Relaxed structures: R-3 CaSnF6(01-12) on Fm-3m Xe(110)

4 cells of CaSnF6(01-12) on 5 of Xe(110), with [01-1-1] along [001]; the film is strained by +4.5% and +4.0% in the plane and +0.7% along its normal. The learned potential PET-MAD placed the film on the substrate, for up to three pairs of terminations. DFT then relaxed up to 6 Å on each side of the interface, with the rest of the substrate held and the rest of the film rigid, and the same atoms of each slab alone.

The interface (20 Ca, 120 F, 20 Sn and 45 Xe atoms), relaxed in r2SCAN+rVV10:
205
Lattice="0 6.1209 0 -21.6408 0 0 0 0 51.84" pbc="T T F"
Xe -17.333 0.002 6.599
Xe -13.005 0.002 6.599
Xe -8.677 0.002 6.599
Xe -4.349 0.002 6.599
Xe -0.021 0.002 6.599
Xe -19.501 3.061 8.856
Xe -15.173 3.061 8.856
Xe -10.845 3.061 8.856
Xe -6.516 3.061 8.856
Xe -2.188 3.061 8.856
Xe -17.339 6.117 11.066
Xe -13.011 6.117 11.066
Xe -8.683 6.117 11.066
Xe -4.354 6.117 11.066
Xe -0.026 6.117 11.066
Xe -19.477 3.061 13.289
Xe -15.149 3.061 13.289
Xe -10.82 3.061 13.289
Xe -6.492 3.061 13.289
Xe -2.164 3.061 13.289
Xe -17.313 0 15.453
Xe -12.985 0 15.453
Xe -8.656 0 15.453
Xe -4.328 0 15.453
Xe 0 0 15.453
Xe -19.477 3.061 17.617
Xe -15.149 3.061 17.617
Xe -10.82 3.061 17.617
Xe -6.492 3.061 17.617
Xe -2.164 3.061 17.617
Xe -0.053 6.094 19.848
Xe -17.338 0.011 19.854
Xe -12.992 0.02 19.901
Xe -8.68 6.093 19.919
Xe -4.366 6.112 19.914
Xe -19.528 3.079 22.082
Xe -15.18 3.067 22.1
Xe -6.516 2.992 22.244
Xe -2.202 3.022 22.183
Xe -10.854 3.056 22.238
Xe -17.405 0.06 24.242
Xe -21.626 6.12 24.253
Xe -13.144 0.009 24.382
Xe -8.672 6.01 24.544
Xe -4.216 6.029 24.536
F -20.646 2.949 25.837
F -15.305 2.885 25.799
F -9.897 2.897 25.8
F -4.393 2.932 25.862
F -6.598 1.818 27.243
F -1.206 1.81 27.245
F -11.563 4.646 27.232
F -6.185 4.622 27.225
F -17.457 1.83 27.304
F -12.036 1.839 27.301
F -17 4.618 27.256
F -0.806 4.603 27.259
Sn -21.31 3.012 27.63
Sn -15.891 3.007 27.618
Sn -10.476 3.025 27.621
Sn -5.072 3.025 27.647
Ca -18.591 6.083 27.766
Ca -13.163 6.09 27.78
Ca -7.752 6.099 27.777
Ca -2.374 6.097 27.753
F -20.275 1.376 28.112
F -14.861 1.371 28.105
F -9.437 1.398 28.114
F -14.392 4.243 28.068
F -19.843 4.269 28.137
F -8.976 4.251 28.083
F -4.037 1.402 28.163
F -3.611 4.279 28.167
F -0.242 3.127 29.524
F -16.432 3.158 29.518
F -11.038 3.182 29.515
F -5.684 3.159 29.527
F -17.752 0.149 29.803
F -12.323 0.153 29.81
F -6.914 0.158 29.808
F -1.533 0.152 29.797
F -19.427 1.983 31.117
F -14.018 1.98 31.114
F -8.612 1.978 31.116
F -3.2 1.983 31.123
F -19.982 5.323 31.136
F -14.567 5.321 31.126
F -9.156 5.321 31.125
F -3.753 5.323 31.143
Sn -18.446 0.343 31.634
Sn -13.035 0.343 31.634
Sn -7.625 0.343 31.634
Sn -2.215 0.343 31.634
Ca -21.151 3.404 31.633
Ca -15.741 3.404 31.633
Ca -10.331 3.404 31.633
Ca -4.92 3.404 31.633
F -16.893 1.466 32.158
F -11.483 1.466 32.158
F -6.072 1.466 32.158
F -0.662 1.466 32.158
F -17.5 4.795 32.164
F -12.09 4.795 32.164
F -6.68 4.795 32.164
F -1.269 4.795 32.164
F -19.177 0.614 33.449
F -13.767 0.614 33.449
F -8.357 0.614 33.449
F -2.947 0.614 33.449
F -20.421 3.827 33.705
F -15.011 3.827 33.705
F -9.6 3.827 33.705
F -4.19 3.827 33.705
F -17.299 2.982 35.002
F -11.888 2.982 35.002
F -6.478 2.982 35.002
F -1.068 2.982 35.002
F -16.68 5.772 34.992
F -11.27 5.772 34.992
F -5.859 5.772 34.992
F -0.449 5.772 34.992
Ca -18.446 1.039 35.521
Ca -13.036 1.039 35.521
Ca -7.626 1.039 35.521
Ca -2.215 1.039 35.521
Sn -21.151 4.099 35.522
Sn -15.741 4.099 35.522
Sn -10.33 4.099 35.522
Sn -4.92 4.099 35.522
F -19.598 5.222 36.046
F -14.188 5.222 36.046
F -8.777 5.222 36.046
F -3.367 5.222 36.046
F -20.205 2.43 36.051
F -14.795 2.43 36.051
F -9.385 2.43 36.051
F -3.974 2.43 36.051
F -16.472 4.37 37.337
F -11.062 4.37 37.337
F -5.652 4.37 37.337
F -0.242 4.37 37.337
F -17.716 1.462 37.593
F -12.305 1.462 37.593
F -6.895 1.462 37.593
F -1.485 1.462 37.593
F -20.004 0.617 38.89
F -14.593 0.617 38.89
F -9.183 0.617 38.89
F -3.773 0.617 38.89
F -19.385 3.407 38.88
F -13.975 3.407 38.88
F -8.565 3.407 38.88
F -3.154 3.407 38.88
Sn -18.446 1.734 39.41
Sn -13.035 1.734 39.41
Sn -7.625 1.734 39.41
Sn -2.215 1.734 39.41
Ca -21.151 4.795 39.408
Ca -15.741 4.795 39.408
Ca -10.331 4.795 39.408
Ca -4.92 4.795 39.408
F -17.466 0.09 39.928
F -12.056 0.09 39.928
F -6.646 0.09 39.928
F -1.236 0.09 39.928
F -16.907 2.874 39.918
F -11.497 2.874 39.918
F -6.087 2.874 39.918
F -0.676 2.874 39.918
F -19.176 1.931 41.231
F -13.766 1.931 41.231
F -8.355 1.931 41.231
F -2.945 1.931 41.231
F -20.435 5.036 41.542
F -15.025 5.036 41.542
F -9.615 5.036 41.542
F -4.205 5.036 41.542
F -16.705 0.677 42.854
F -11.295 0.677 42.854
F -5.885 0.677 42.854
F -0.474 0.677 42.854
F -17.09 3.889 42.884
F -11.68 3.889 42.884
F -6.27 3.889 42.884
F -0.86 3.889 42.884
Ca -18.374 2.101 43.266
Ca -12.963 2.101 43.266
Ca -7.553 2.101 43.266
Ca -2.143 2.101 43.266
Sn -21.071 5.185 43.419
Sn -15.661 5.185 43.419
Sn -10.251 5.185 43.419
Sn -4.841 5.185 43.419
F -19.559 0.294 43.829
F -14.149 0.294 43.829
F -8.739 0.294 43.829
F -3.329 0.294 43.829
F -19.931 3.603 43.858
F -14.521 3.603 43.858
F -9.11 3.603 43.858
F -3.7 3.603 43.858
F -16.437 5.326 45.163
F -11.027 5.326 45.163
F -5.617 5.326 45.163
F -0.206 5.326 45.163

The strained slab of R-3 CaSnF6(01-12) alone (20 Ca, 120 F and 20 Sn atoms), relaxed in r2SCAN+rVV10:
160
Lattice="0 6.1209 0 -21.6408 0 0 0 0 33.6" pbc="T T F"
F -20.522 2.904 7.139
F -9.697 2.905 7.141
F -15.014 2.913 7.21
F -4.203 2.92 7.204
F -17.278 1.797 8.537
F -6.46 1.799 8.537
F -16.898 4.612 8.514
F -11.528 4.606 8.508
F -6.077 4.615 8.518
F -0.708 4.605 8.51
F -11.895 1.792 8.568
F -1.076 1.791 8.57
Sn -21.2 3.027 8.918
Sn -10.378 3.028 8.918
Sn -15.773 3.025 8.957
Sn -4.954 3.026 8.956
Ca -18.465 6.105 9.064
Ca -13.078 6.098 9.079
Ca -7.646 6.107 9.065
Ca -2.259 6.096 9.08
F -20.127 1.425 9.445
F -9.307 1.427 9.447
F -19.752 4.314 9.405
F -8.933 4.317 9.407
F -14.739 1.407 9.507
F -3.92 1.406 9.502
F -14.342 4.303 9.507
F -3.522 4.301 9.51
F -16.432 3.161 10.821
F -10.972 3.175 10.805
F -5.61 3.159 10.821
F -0.151 3.173 10.805
F -17.705 0.16 11.122
F -12.29 0.158 11.125
F -6.885 0.16 11.122
F -1.47 0.158 11.125
F -19.406 1.992 12.432
F -13.994 1.995 12.434
F -8.586 1.992 12.432
F -3.173 1.994 12.433
F -19.96 5.331 12.445
F -14.553 5.334 12.45
F -9.14 5.331 12.445
F -3.732 5.334 12.45
Sn -18.425 0.352 12.944
Sn -13.015 0.352 12.944
Sn -7.605 0.352 12.944
Sn -2.195 0.352 12.944
Ca -21.131 3.413 12.943
Ca -15.72 3.413 12.943
Ca -10.31 3.413 12.943
Ca -4.9 3.413 12.943
F -16.872 1.475 13.469
F -11.462 1.475 13.469
F -6.052 1.475 13.469
F -0.642 1.475 13.469
F -17.48 4.803 13.474
F -12.069 4.803 13.474
F -6.659 4.803 13.474
F -1.249 4.803 13.474
F -19.157 0.623 14.76
F -13.747 0.623 14.76
F -8.337 0.623 14.76
F -2.926 0.623 14.76
F -20.4 3.836 15.016
F -14.99 3.836 15.016
F -9.58 3.836 15.016
F -4.17 3.836 15.016
F -17.278 2.991 16.312
F -11.868 2.991 16.312
F -6.458 2.991 16.312
F -1.048 2.991 16.312
F -16.66 5.781 16.303
F -11.249 5.781 16.303
F -5.839 5.781 16.303
F -0.429 5.781 16.303
Ca -18.426 1.048 16.831
Ca -13.015 1.048 16.831
Ca -7.605 1.048 16.831
Ca -2.195 1.048 16.831
Sn -21.13 4.108 16.832
Sn -15.72 4.108 16.832
Sn -10.31 4.108 16.832
Sn -4.9 4.108 16.832
F -20.185 2.438 17.362
F -14.774 2.438 17.362
F -9.364 2.438 17.362
F -3.954 2.438 17.362
F -19.578 5.231 17.356
F -14.167 5.231 17.356
F -8.757 5.231 17.356
F -3.347 5.231 17.356
F -16.452 4.379 18.647
F -11.042 4.379 18.647
F -5.632 4.379 18.647
F -0.221 4.379 18.647
F -17.695 1.471 18.904
F -12.285 1.471 18.904
F -6.875 1.471 18.904
F -1.465 1.471 18.904
F -19.983 0.626 20.2
F -14.573 0.626 20.2
F -9.163 0.626 20.2
F -3.753 0.626 20.2
F -19.365 3.416 20.19
F -13.954 3.416 20.19
F -8.544 3.416 20.19
F -3.134 3.416 20.19
Sn -18.425 1.743 20.72
Sn -13.015 1.743 20.72
Sn -7.605 1.743 20.72
Sn -2.195 1.743 20.72
Ca -21.131 4.804 20.719
Ca -15.72 4.804 20.719
Ca -10.31 4.804 20.719
Ca -4.9 4.804 20.719
F -17.446 0.099 21.239
F -12.036 0.099 21.239
F -6.626 0.099 21.239
F -1.216 0.099 21.239
F -16.887 2.883 21.228
F -11.476 2.883 21.228
F -6.066 2.883 21.228
F -0.656 2.883 21.228
F -19.155 1.94 22.541
F -13.745 1.94 22.541
F -8.335 1.94 22.541
F -2.925 1.94 22.541
F -20.415 5.045 22.852
F -15.005 5.045 22.852
F -9.595 5.045 22.852
F -4.184 5.045 22.852
F -16.685 0.686 24.164
F -11.274 0.686 24.164
F -5.864 0.686 24.164
F -0.454 0.686 24.164
F -17.07 3.898 24.195
F -11.659 3.898 24.195
F -6.249 3.898 24.195
F -0.839 3.898 24.195
Ca -18.353 2.11 24.577
Ca -12.943 2.11 24.577
Ca -7.533 2.11 24.577
Ca -2.123 2.11 24.577
Sn -21.051 5.194 24.729
Sn -15.641 5.194 24.729
Sn -10.23 5.194 24.729
Sn -4.82 5.194 24.729
F -19.539 0.303 25.139
F -14.129 0.303 25.139
F -8.718 0.303 25.139
F -3.308 0.303 25.139
F -19.91 3.612 25.168
F -14.5 3.612 25.168
F -9.09 3.612 25.168
F -3.68 3.612 25.168
F -16.417 5.335 26.474
F -11.007 5.335 26.474
F -5.596 5.335 26.474
F -0.186 5.335 26.474
